Relaxed structures from a DFT study of the bcc Mo(110) / 7.8 C atoms per nm² / fcc Cu(111) junction

They can include metastable forms and reference structures, such as a clean host or a free molecule. Learned potentials proposed many of the starting structures, and made any amorphous part.

The stack (C6Cu70Mo55), relaxed in r2SCAN under constraints:
131
Lattice="6.7782 0 0 -0.1807 11.4156 0 0 0 33" pbc="T T F"
Mo 2.148 0.519 6.5
Mo 6.445 1.557 6.5
Mo 3.964 2.594 6.5
Mo 1.483 3.632 6.5
Mo 5.78 4.67 6.5
Mo 3.299 5.708 6.5
Mo 0.818 6.746 6.5
Mo 5.114 7.783 6.5
Mo 2.633 8.821 6.5
Mo 0.152 9.859 6.5
Mo 4.449 10.897 6.5
Mo 0 0 8.729
Mo 4.297 1.038 8.729
Mo 1.816 2.076 8.729
Mo 6.113 3.113 8.729
Mo 3.631 4.151 8.729
Mo 1.15 5.189 8.729
Mo 5.447 6.227 8.729
Mo 2.966 7.264 8.729
Mo 0.485 8.302 8.729
Mo 4.782 9.34 8.729
Mo 2.301 10.378 8.729
Mo 6.468 1.541 10.934
Mo 3.958 2.588 10.928
Mo 5.794 4.691 10.938
Mo 5.125 7.771 10.945
Mo 4.423 10.893 10.94
Mo 2.121 0.52 10.987
Mo 1.511 3.634 10.96
Mo 3.276 5.71 10.983
Mo 0.801 6.738 11.008
Mo 2.6 8.825 10.955
Mo 0.165 9.846 10.965
Mo 6.215 3.117 13.044
Mo 4.341 1.093 13.127
Mo 3.711 4.108 13.146
Mo 4.848 9.383 13.051
Mo 3.013 7.367 13.193
Mo 1.753 2.051 13.337
Mo 1.136 5.168 13.332
Mo 5.372 6.196 13.258
Mo 0.385 8.2 13.321
Mo 2.214 10.381 13.287
Mo 6.511 11.375 13.255
C 4.788 2.716 14.439
C 2.903 0.628 14.534
C 3.378 9.097 14.478
C 2.268 3.826 14.59
C 1.589 6.858 14.59
Mo 6.1 1.454 15.479
Mo 5.477 4.396 15.504
Mo 4.746 7.849 15.479
Mo 2.939 5.574 15.616
Mo 6.531 9.78 15.575
Mo 4.003 10.759 15.574
Mo 3.304 2.324 15.781
Mo 1.97 8.555 15.84
Mo 1.508 0.268 15.958
Mo 0.915 3.414 16.031
Mo 0.154 6.524 15.981
C 4.785 6.064 16.602
Cu 5.367 11.169 17.805
Cu 4.901 2.184 17.904
Cu 4.147 4.574 17.92
Cu 3.61 7.099 17.92
Cu 5.715 8.69 17.933
Cu 3.348 9.539 17.929
Cu 3.062 0.555 18.012
Cu 1.7 5.38 17.995
Cu 0.55 1.439 18.061
Cu 0.948 10.229 18.05
Cu 2.384 2.983 18.166
Cu 1.257 7.774 18.173
Cu 6.592 3.872 18.251
Cu 6.006 6.231 18.3
Cu 4.716 9.794 20.032
Cu 4.418 0.782 20.068
Cu 3.872 3.212 20.1
Cu 3.281 5.682 20.059
Cu 2.77 8.151 20.093
Cu 0.321 8.934 20.146
Cu 2.294 10.573 20.101
Cu -0.137 11.376 20.066
Cu 1.958 1.571 20.157
Cu 6.275 2.394 20.163
Cu 1.389 4.035 20.181
Cu 0.827 6.458 20.191
Cu 5.137 7.374 20.183
Cu 5.66 4.866 20.267
Cu 1.432 0.196 22.191
Cu 5.789 1.009 22.189
Cu 3.363 1.834 22.184
Cu 0.924 2.643 22.211
Cu 5.257 3.455 22.229
Cu 2.841 4.287 22.179
Cu 0.39 5.092 22.236
Cu 4.707 5.944 22.228
Cu 2.301 6.738 22.176
Cu 6.632 7.549 22.215
Cu 4.189 8.399 22.198
Cu 1.768 9.181 22.184
Cu 6.108 9.999 22.179
Cu 3.688 10.817 22.164
Cu 2.857 0.448 24.254
Cu 0.423 1.263 24.254
Cu 4.768 2.079 24.254
Cu 2.334 2.894 24.254
Cu 6.678 3.709 24.254
Cu 4.245 4.525 24.254
Cu 1.811 5.34 24.254
Cu 6.155 6.156 24.254
Cu 3.722 6.971 24.254
Cu 1.288 7.786 24.254
Cu 5.633 8.602 24.254
Cu 3.199 9.417 24.254
Cu 0.765 10.233 24.254
Cu 5.11 11.048 24.254
Cu 4.287 0.682 26.319
Cu 1.854 1.498 26.319
Cu 6.198 2.313 26.319
Cu 3.765 3.128 26.319
Cu 1.331 3.944 26.319
Cu 5.675 4.759 26.319
Cu 3.242 5.575 26.319
Cu 0.808 6.39 26.319
Cu 5.152 7.205 26.319
Cu 2.719 8.021 26.319
Cu 0.285 8.836 26.319
Cu 4.63 9.652 26.319
Cu 2.196 10.467 26.319
Cu 6.54 11.282 26.319

The stack (C6Cu70Mo55), relaxed in r2SCAN under constraints:
131
Lattice="6.7782 0 0 -0.1807 11.4156 0 0 0 33" pbc="T T F"
Mo 2.148 0.519 6.5
Mo 6.445 1.557 6.5
Mo 3.964 2.594 6.5
Mo 1.483 3.632 6.5
Mo 5.78 4.67 6.5
Mo 3.299 5.708 6.5
Mo 0.818 6.746 6.5
Mo 5.114 7.783 6.5
Mo 2.633 8.821 6.5
Mo 0.152 9.859 6.5
Mo 4.449 10.897 6.5
Mo 0 0 8.729
Mo 4.297 1.038 8.729
Mo 1.816 2.076 8.729
Mo 6.113 3.113 8.729
Mo 3.631 4.151 8.729
Mo 1.15 5.189 8.729
Mo 5.447 6.227 8.729
Mo 2.966 7.264 8.729
Mo 0.485 8.302 8.729
Mo 4.782 9.34 8.729
Mo 2.301 10.378 8.729
Mo 0.834 6.717 10.929
Mo 5.098 7.785 10.923
Mo 2.647 8.821 10.945
Mo 0.133 9.867 10.941
Mo 2.167 0.519 10.964
Mo 6.437 1.56 10.974
Mo 3.969 2.578 10.977
Mo 1.48 3.632 10.974
Mo 5.792 4.657 10.963
Mo 3.288 5.708 10.959
Mo 4.428 10.89 10.985
Mo 0.576 8.325 13.031
Mo 5.534 6.348 13.119
Mo 0.079 0.046 13.168
Mo 1.932 2.16 13.188
Mo 6.056 3.047 13.246
Mo 3.743 4.251 13.187
Mo 2.883 7.193 13.246
Mo 4.711 9.291 13.244
Mo 4.23 0.931 13.328
Mo 1.065 5.1 13.303
Mo 2.225 10.34 13.267
C 0.425 1.666 14.477
C 4.06 5.927 14.493
C 5.923 8.012 14.475
C 5.166 10.893 14.471
C 2.281 3.801 14.56
Mo 3.693 2.525 15.543
Mo 5.466 4.736 15.521
Mo 0.422 6.704 15.516
Mo 2.206 8.646 15.542
Mo 1.875 0.417 15.594
Mo 6.532 9.652 15.551
Mo 5.911 0.94 15.841
Mo 0.812 3.192 15.822
Mo 2.644 5.446 15.842
Mo 4.451 7.53 15.81
Mo 3.785 10.505 15.921
C 5.502 2.897 16.562
Cu 1.123 9.764 17.835
Cu 2.395 2.39 17.926
Cu 4.289 4.026 17.902
Cu 6.365 5.692 17.908
Cu 1.612 7.245 17.872
Cu 5.985 8.139 17.874
Cu 0.62 0.767 18.017
Cu 3.52 8.878 18.005
Cu 5.401 10.563 17.982
Cu 3.054 0.007 18.107
Cu 4.846 1.582 18.094
Cu 1.886 4.752 18.129
Cu 3.967 6.396 18.072
Cu 6.712 3.212 18.205
Cu 0.536 8.353 19.997
Cu 4.511 0.16 20.11
Cu 2.044 1.012 20.121
Cu 6.366 1.784 20.149
Cu 3.919 2.646 20.087
Cu 1.476 3.426 20.145
Cu 5.798 4.312 20.117
Cu 3.406 5.077 20.106
Cu 0.975 5.92 20.077
Cu 5.373 6.746 20.06
Cu 2.926 7.522 20.072
Cu 4.876 9.146 20.058
Cu 2.426 9.958 20.069
Cu 0.011 10.763 20.062
Cu -0.005 6.962 22.139
Cu 4.34 7.766 22.144
Cu 1.908 8.577 22.137
Cu 6.264 9.385 22.131
Cu 3.828 10.199 22.148
Cu 5.922 0.406 22.167
Cu 3.486 1.236 22.157
Cu 1.04 2.05 22.183
Cu 5.381 2.876 22.162
Cu 2.948 3.686 22.162
Cu 0.507 4.514 22.158
Cu 4.852 5.338 22.161
Cu 2.419 6.136 22.15
Cu 1.396 11.016 22.153
Cu 0.556 0.66 24.21
Cu 4.9 1.476 24.21
Cu 2.466 2.291 24.21
Cu 0.033 3.107 24.21
Cu 4.377 3.922 24.21
Cu 1.944 4.737 24.21
Cu 6.288 5.553 24.21
Cu 3.854 6.368 24.21
Cu 1.421 7.184 24.21
Cu 5.765 7.999 24.21
Cu 3.331 8.814 24.21
Cu 0.898 9.63 24.21
Cu 5.242 10.445 24.21
Cu 2.809 11.261 24.21
Cu 4.42 0.079 26.275
Cu 1.986 0.895 26.275
Cu 6.331 1.71 26.275
Cu 3.897 2.526 26.275
Cu 1.463 3.341 26.275
Cu 5.808 4.156 26.275
Cu 3.374 4.972 26.275
Cu 0.941 5.787 26.275
Cu 5.285 6.603 26.275
Cu 2.851 7.418 26.275
Cu 0.418 8.233 26.275
Cu 4.762 9.049 26.275
Cu 2.329 9.864 26.275
Cu -0.105 10.68 26.275

The stack (C6Cu70Mo54), relaxed in r2SCAN under constraints:
130
Lattice="6.7782 0 0 -0.1807 11.4156 0 0 0 33" pbc="T T F"
Mo 2.148 0.519 6.5
Mo 6.445 1.557 6.5
Mo 3.964 2.594 6.5
Mo 1.483 3.632 6.5
Mo 5.78 4.67 6.5
Mo 3.299 5.708 6.5
Mo 0.818 6.746 6.5
Mo 5.114 7.783 6.5
Mo 2.633 8.821 6.5
Mo 0.152 9.859 6.5
Mo 4.449 10.897 6.5
Mo 0 0 8.729
Mo 4.297 1.038 8.729
Mo 1.816 2.076 8.729
Mo 6.113 3.113 8.729
Mo 3.631 4.151 8.729
Mo 1.15 5.189 8.729
Mo 5.447 6.227 8.729
Mo 2.966 7.264 8.729
Mo 0.485 8.302 8.729
Mo 4.782 9.34 8.729
Mo 2.301 10.378 8.729
Mo 1.473 3.608 10.93
Mo 5.785 4.668 10.945
Mo 3.3 5.701 10.941
Mo 5.118 7.792 10.923
Mo 2.152 0.509 10.985
Mo 6.437 1.576 10.979
Mo 3.972 2.579 10.98
Mo 0.826 6.747 10.955
Mo 2.636 8.835 10.972
Mo 0.19 9.851 10.957
Mo 4.412 10.907 10.958
Mo 3.564 4.102 13.115
Mo 1.211 5.168 13.139
Mo 5.384 6.246 13.132
Mo 4.911 9.343 13.118
Mo 6.492 11.39 13.067
Mo 1.809 2.019 13.242
Mo 2.996 7.376 13.198
Mo 6.134 3.24 13.281
Mo 0.456 8.2 13.272
Mo 4.332 1.1 13.351
Mo 2.331 10.369 13.355
C 1.303 0.22 14.542
C 5.034 4.735 14.512
C 1.449 6.64 14.601
C 3.452 8.999 14.599
Mo 6.603 1.489 15.432
Mo 3.236 5.686 15.404
Mo 1.646 3.508 15.492
Mo 5.061 7.854 15.536
Mo 0.221 9.979 15.53
C 4.591 1.199 15.594
Mo 6.586 5.647 15.558
Mo 4.481 10.566 15.58
Mo 2.597 0.995 15.843
Mo 4.495 3.223 15.797
Mo 2 8.204 15.76
C 6.539 3.509 16.397
Cu 4.66 5.94 17.708
Cu 6.548 7.475 17.713
Cu 1.056 0.124 17.814
Cu 5.423 0.919 17.809
Cu 2.831 4.278 17.816
Cu 0.8 2.518 17.883
Cu 2.149 6.65 17.889
Cu 3.883 8.352 17.859
Cu 5.764 9.877 17.855
Cu 3.29 10.781 17.923
Cu 0.382 4.964 17.982
Cu 1.451 9.194 18.018
Cu 3.174 1.913 18.13
Cu 5.246 3.444 18.158
Cu 0.193 1.227 19.95
Cu 5.996 6.105 19.904
Cu 3.567 6.924 19.946
Cu 5.444 8.53 19.932
Cu 4.871 10.997 19.946
Cu 2.599 0.41 19.999
Cu 4.081 4.507 20.002
Cu 1.688 5.309 20.01
Cu 1.101 7.73 19.972
Cu 2.987 9.366 20.007
Cu 0.506 10.208 20.011
Cu 4.608 2.034 20.074
Cu 2.136 2.897 20.054
Cu 6.577 3.681 20.107
Cu 0.62 6.355 22.041
Cu 4.977 7.163 22.028
Cu 0.094 8.794 22.045
Cu 4.449 9.606 22.039
Cu 4.088 0.631 22.057
Cu 1.653 1.463 22.057
Cu 6.025 2.276 22.09
Cu 3.585 3.096 22.077
Cu 1.169 3.925 22.116
Cu 5.494 4.734 22.065
Cu 3.072 5.551 22.063
Cu 2.539 7.976 22.051
Cu 1.995 10.424 22.059
Cu 6.333 11.254 22.052
Cu 1.189 0.068 24.116
Cu 5.533 0.883 24.116
Cu 3.099 1.699 24.116
Cu 0.666 2.514 24.116
Cu 5.01 3.329 24.116
Cu 2.577 4.145 24.116
Cu 0.143 4.96 24.116
Cu 4.487 5.776 24.116
Cu 2.054 6.591 24.116
Cu 6.398 7.406 24.116
Cu 3.964 8.222 24.116
Cu 1.531 9.037 24.116
Cu 5.875 9.853 24.116
Cu 3.442 10.668 24.116
Cu 2.619 0.302 26.181
Cu 0.186 1.118 26.181
Cu 4.53 1.933 26.181
Cu 2.096 2.748 26.181
Cu 6.441 3.564 26.181
Cu 4.007 4.379 26.181
Cu 1.574 5.195 26.181
Cu 5.918 6.01 26.181
Cu 3.484 6.825 26.181
Cu 1.051 7.641 26.181
Cu 5.395 8.456 26.181
Cu 2.961 9.272 26.181
Cu 0.528 10.087 26.181
Cu 4.872 10.902 26.181

The stack (C6Cu70Mo54), relaxed in r2SCAN under constraints:
130
Lattice="6.7782 0 0 -0.1807 11.4156 0 0 0 33" pbc="T T F"
Mo 2.148 0.519 6.5
Mo 6.445 1.557 6.5
Mo 3.964 2.594 6.5
Mo 1.483 3.632 6.5
Mo 5.78 4.67 6.5
Mo 3.299 5.708 6.5
Mo 0.818 6.746 6.5
Mo 5.114 7.783 6.5
Mo 2.633 8.821 6.5
Mo 0.152 9.859 6.5
Mo 4.449 10.897 6.5
Mo 0 0 8.729
Mo 4.297 1.038 8.729
Mo 1.816 2.076 8.729
Mo 6.113 3.113 8.729
Mo 3.631 4.151 8.729
Mo 1.15 5.189 8.729
Mo 5.447 6.227 8.729
Mo 2.966 7.264 8.729
Mo 0.485 8.302 8.729
Mo 4.782 9.34 8.729
Mo 2.301 10.378 8.729
Mo 3.309 5.712 10.947
Mo 0.834 6.746 10.939
Mo 5.104 7.792 10.921
Mo 0.176 9.848 10.938
Mo 4.398 10.907 10.948
Mo 2.15 0.51 10.975
Mo 6.43 1.581 10.96
Mo 3.978 2.595 10.998
Mo 1.505 3.619 10.956
Mo 5.789 4.661 10.951
Mo 2.626 8.824 10.975
Mo 6.465 11.39 13.023
Mo 5.462 6.24 13.083
Mo 4.859 9.35 13.12
Mo 1.816 1.984 13.21
Mo 3.662 4.203 13.236
Mo 1.194 5.177 13.155
Mo 2.929 7.311 13.222
Mo 0.414 8.251 13.241
Mo 6.204 3.177 13.258
Mo 2.276 10.338 13.317
Mo 4.314 1.11 13.356
C 1.267 0.175 14.509
C 1.271 6.725 14.6
C 3.383 8.993 14.574
C 4.665 5.441 14.859
Mo 6.503 1.383 15.379
Mo 1.695 3.429 15.427
Mo 4.782 7.619 15.373
Mo 0.069 10.009 15.528
C 4.521 1.19 15.624
Mo 4.418 3.283 15.573
C 6.455 3.449 15.638
Mo 6.584 5.55 15.692
Mo 2.824 5.776 15.668
Mo 4.351 10.531 15.659
Mo 2.537 0.978 15.815
Mo 1.855 8.325 15.751
Cu 6.2 7.982 17.57
Cu 0.136 3.118 17.705
Cu 0.8 0.649 17.822
Cu 5.04 1.419 17.759
Cu 3.686 8.793 17.78
Cu 2.132 4.708 17.918
Cu 4.213 6.409 17.861
Cu 1.232 9.614 17.94
Cu 5.588 10.384 17.939
Cu 2.665 2.371 17.958
Cu 4.56 4.019 18.05
Cu 1.767 7.098 17.981
Cu 3.065 11.171 18.003
Cu 6.546 5.587 18.166
Cu 6.157 0.41 19.942
Cu 1.267 2.038 19.945
Cu 5.642 2.834 19.92
Cu 4.67 7.752 19.925
Cu 3.728 1.224 19.964
Cu 0.786 4.447 20.027
Cu 2.736 6.092 20.001
Cu 2.232 8.564 19.973
Cu 6.551 9.367 19.98
Cu 4.112 10.173 19.997
Cu 1.624 11.021 20.007
Cu 3.191 3.664 20.057
Cu 5.117 5.31 20.093
Cu 0.299 6.97 20.052
Cu 4.746 0.169 22.043
Cu 2.312 0.988 22.047
Cu 6.654 1.794 22.033
Cu 3.198 7.505 22.039
Cu 5.102 9.131 22.047
Cu 4.237 2.604 22.051
Cu 1.784 3.41 22.075
Cu 6.137 4.228 22.068
Cu 3.698 5.054 22.097
Cu 1.278 5.869 22.062
Cu 5.619 6.7 22.077
Cu 0.767 8.335 22.067
Cu 2.662 9.958 22.051
Cu 0.212 10.773 22.052
Cu 0.889 0.742 24.114
Cu 5.234 1.558 24.114
Cu 2.8 2.373 24.114
Cu 0.366 3.189 24.114
Cu 4.711 4.004 24.114
Cu 2.277 4.819 24.114
Cu 6.622 5.635 24.114
Cu 4.188 6.45 24.114
Cu 1.754 7.266 24.114
Cu 6.099 8.081 24.114
Cu 3.665 8.896 24.114
Cu 1.231 9.712 24.114
Cu 5.576 10.527 24.114
Cu 3.142 11.343 24.114
Cu 6.237 0.508 26.179
Cu 3.803 1.323 26.179
Cu 1.369 2.139 26.179
Cu 5.714 2.954 26.179
Cu 3.28 3.769 26.179
Cu 0.846 4.585 26.179
Cu 5.191 5.4 26.179
Cu 2.757 6.216 26.179
Cu 0.324 7.031 26.179
Cu 4.668 7.846 26.179
Cu 2.234 8.662 26.179
Cu 6.579 9.477 26.179
Cu 4.145 10.293 26.179
Cu 1.712 11.108 26.179

The stack (C6Cu70Mo54), relaxed in r2SCAN under constraints:
130
Lattice="6.7782 0 0 -0.1807 11.4156 0 0 0 33" pbc="T T F"
Mo 2.148 0.519 6.5
Mo 6.445 1.557 6.5
Mo 3.964 2.594 6.5
Mo 1.483 3.632 6.5
Mo 5.78 4.67 6.5
Mo 3.299 5.708 6.5
Mo 0.818 6.746 6.5
Mo 5.114 7.783 6.5
Mo 2.633 8.821 6.5
Mo 0.152 9.859 6.5
Mo 4.449 10.897 6.5
Mo 0 0 8.729
Mo 4.297 1.038 8.729
Mo 1.816 2.076 8.729
Mo 6.113 3.113 8.729
Mo 3.631 4.151 8.729
Mo 1.15 5.189 8.729
Mo 5.447 6.227 8.729
Mo 2.966 7.264 8.729
Mo 0.485 8.302 8.729
Mo 4.782 9.34 8.729
Mo 2.301 10.378 8.729
Mo 2.152 0.527 10.936
Mo 6.473 1.567 10.924
Mo 2.627 8.803 10.923
Mo 0.158 9.854 10.948
Mo 4.461 10.902 10.926
Mo 3.955 2.61 10.954
Mo 1.489 3.629 10.986
Mo 5.766 4.678 10.974
Mo 3.29 5.697 10.981
Mo 0.801 6.739 10.979
Mo 5.113 7.773 10.971
Mo 4.411 1.111 13.084
Mo 4.755 9.314 13.141
Mo 2.381 10.385 13.106
Mo 6.138 3.133 13.168
Mo 1.108 5.22 13.222
Mo 2.919 7.274 13.183
Mo 0.477 8.36 13.246
Mo 6.578 11.384 13.166
Mo 1.81 1.991 13.256
Mo 3.597 4.112 13.286
Mo 5.39 6.236 13.287
C 2.963 0.513 14.461
C 6.362 9.882 14.747
Mo 1.409 3.746 15.433
Mo 3.298 6.075 15.446
Mo 2.596 8.794 15.422
Mo 4.465 10.912 15.375
Mo 6.375 1.659 15.463
C 3.482 4.046 15.515
Mo 5.535 4.248 15.502
Mo 0.647 6.681 15.457
C 0.5 8.965 15.468
Mo 1.26 11.153 15.545
C 5.369 6.25 15.603
Mo 5.218 8.248 15.605
Mo 3.521 2.046 15.733
C 1.484 1.778 16.393
Cu 0.088 5.16 17.729
Cu 1.192 9.28 17.685
Cu 3.079 10.828 17.693
Cu 5.108 1.031 17.757
Cu 0.357 2.777 17.826
Cu 2.497 4.414 17.8
Cu 4.448 5.988 17.83
Cu 1.952 6.829 17.753
Cu 3.763 8.416 17.802
Cu 5.559 10.051 17.798
Cu 4.784 3.455 17.901
Cu 6.267 7.589 17.934
Cu 0.749 0.342 17.955
Cu 2.704 1.895 18.094
Cu 2.276 8.208 19.849
Cu 6.219 0.012 19.944
Cu 3.834 0.819 19.938
Cu 5.767 2.439 19.923
Cu 0.955 4.1 19.876
Cu 5.32 4.916 19.871
Cu 2.88 5.756 19.875
Cu 0.443 6.536 19.889
Cu 4.749 7.384 19.914
Cu -0.142 9.022 19.896
Cu 4.162 9.814 19.887
Cu 1.74 10.638 19.853
Cu 1.347 1.658 20.035
Cu 3.355 3.306 19.966
Cu 2.424 0.595 21.988
Cu 6.749 1.41 22.023
Cu 4.343 2.236 21.986
Cu 1.912 3.058 22.001
Cu 6.267 3.866 21.956
Cu 3.842 4.697 21.97
Cu 1.407 5.497 21.955
Cu 5.745 6.315 21.959
Cu 3.295 7.14 21.955
Cu 0.865 7.944 21.956
Cu 5.208 8.765 21.967
Cu 2.76 9.575 21.955
Cu 0.341 10.389 21.97
Cu 4.668 11.193 21.99
Cu 1.006 0.367 24.03
Cu 5.351 1.183 24.03
Cu 2.917 1.998 24.03
Cu 0.483 2.813 24.03
Cu 4.828 3.629 24.03
Cu 2.394 4.444 24.03
Cu -0.04 5.26 24.03
Cu 4.305 6.075 24.03
Cu 1.871 6.89 24.03
Cu 6.216 7.706 24.03
Cu 3.782 8.521 24.03
Cu 1.348 9.337 24.03
Cu 5.693 10.152 24.03
Cu 3.259 10.967 24.03
Cu 6.354 0.133 26.095
Cu 3.92 0.948 26.095
Cu 1.486 1.764 26.095
Cu 5.831 2.579 26.095
Cu 3.397 3.394 26.095
Cu 0.963 4.21 26.095
Cu 5.308 5.025 26.095
Cu 2.874 5.841 26.095
Cu 0.441 6.656 26.095
Cu 4.785 7.471 26.095
Cu 2.351 8.287 26.095
Cu -0.082 9.102 26.095
Cu 4.262 9.918 26.095
Cu 1.829 10.733 26.095

The stack (C6Cu70Mo55), relaxed in r2SCAN under constraints:
131
Lattice="6.7782 0 0 -0.1807 11.4156 0 0 0 33" pbc="T T F"
Mo 2.148 0.519 6.5
Mo 6.445 1.557 6.5
Mo 3.964 2.594 6.5
Mo 1.483 3.632 6.5
Mo 5.78 4.67 6.5
Mo 3.299 5.708 6.5
Mo 0.818 6.746 6.5
Mo 5.114 7.783 6.5
Mo 2.633 8.821 6.5
Mo 0.152 9.859 6.5
Mo 4.449 10.897 6.5
Mo 0 0 8.729
Mo 4.297 1.038 8.729
Mo 1.816 2.076 8.729
Mo 6.113 3.113 8.729
Mo 3.631 4.151 8.729
Mo 1.15 5.189 8.729
Mo 5.447 6.227 8.729
Mo 2.966 7.264 8.729
Mo 0.485 8.302 8.729
Mo 4.782 9.34 8.729
Mo 2.301 10.378 8.729
Mo 6.468 1.541 10.934
Mo 3.958 2.588 10.928
Mo 5.793 4.691 10.938
Mo 5.125 7.771 10.945
Mo 4.423 10.893 10.94
Mo 2.121 0.52 10.987
Mo 1.511 3.634 10.96
Mo 3.276 5.71 10.983
Mo 0.801 6.738 11.008
Mo 2.6 8.825 10.955
Mo 0.165 9.846 10.966
Mo 6.215 3.117 13.044
Mo 4.342 1.094 13.126
Mo 3.711 4.107 13.146
Mo 4.848 9.382 13.052
Mo 3.012 7.367 13.193
Mo 1.753 2.051 13.337
Mo 1.135 5.169 13.331
Mo 5.371 6.196 13.257
Mo 0.385 8.2 13.321
Mo 2.214 10.38 13.287
Mo 6.511 11.375 13.255
C 4.787 2.717 14.438
C 2.903 0.628 14.533
C 3.378 9.097 14.479
C 2.267 3.826 14.588
C 1.588 6.858 14.59
Mo 6.099 1.454 15.48
Mo 5.474 4.398 15.505
Mo 4.745 7.847 15.48
Mo 2.936 5.573 15.618
Mo 6.531 9.779 15.575
Mo 4.002 10.759 15.575
Mo 3.303 2.325 15.78
Mo 1.969 8.554 15.842
Mo 1.507 0.269 15.956
Mo 0.914 3.415 16.029
Mo 0.154 6.524 15.98
C 4.782 6.063 16.606
Cu 5.367 11.166 17.803
Cu 4.897 2.182 17.903
Cu 4.143 4.574 17.924
Cu 3.609 7.095 17.923
Cu 5.717 8.687 17.931
Cu 3.351 9.534 17.927
Cu 3.063 0.551 18.007
Cu 1.697 5.377 17.996
Cu 0.951 10.227 18.046
Cu 0.549 1.438 18.056
Cu 2.383 2.979 18.162
Cu 6.588 3.869 18.245
Cu 1.255 7.772 18.172
Cu 6.006 6.229 18.296
Cu 4.72 9.79 20.034
Cu 4.418 0.779 20.07
Cu 3.863 3.21 20.106
Cu 3.269 5.676 20.073
Cu 2.764 8.145 20.097
Cu 0.321 8.937 20.148
Cu 2.301 10.568 20.099
Cu -0.131 11.376 20.063
Cu 1.961 1.562 20.154
Cu 6.273 2.388 20.161
Cu 1.383 4.025 20.182
Cu 0.82 6.456 20.195
Cu 5.133 7.371 20.181
Cu 5.655 4.861 20.264
Cu 2.947 0.529 22.192
Cu 0.493 1.347 22.2
Cu 4.827 2.168 22.201
Cu 2.398 2.975 22.2
Cu -0.049 3.799 22.23
Cu 4.263 4.613 22.229
Cu 1.864 5.431 22.206
Cu 6.191 6.266 22.235
Cu 3.756 7.061 22.201
Cu 1.349 7.885 22.201
Cu 5.685 8.713 22.206
Cu 3.28 9.51 22.174
Cu 0.842 10.331 22.184
Cu 5.19 11.142 22.171
Cu 1.489 0.302 24.258
Cu 5.834 1.117 24.258
Cu 3.4 1.932 24.258
Cu 0.966 2.748 24.258
Cu 5.311 3.563 24.258
Cu 2.877 4.379 24.258
Cu 0.444 5.194 24.258
Cu 4.788 6.009 24.258
Cu 2.354 6.825 24.258
Cu -0.079 7.64 24.258
Cu 4.265 8.456 24.258
Cu 1.832 9.271 24.258
Cu 6.176 10.086 24.258
Cu 3.742 10.902 24.258
Cu 0.059 0.067 26.323
Cu 4.403 0.882 26.323
Cu 1.969 1.698 26.323
Cu 6.314 2.513 26.323
Cu 3.88 3.329 26.323
Cu 1.447 4.144 26.323
Cu 5.791 4.959 26.323
Cu 3.357 5.775 26.323
Cu 0.924 6.59 26.323
Cu 5.268 7.406 26.323
Cu 2.835 8.221 26.323
Cu 0.401 9.036 26.323
Cu 4.745 9.852 26.323
Cu 2.312 10.667 26.323
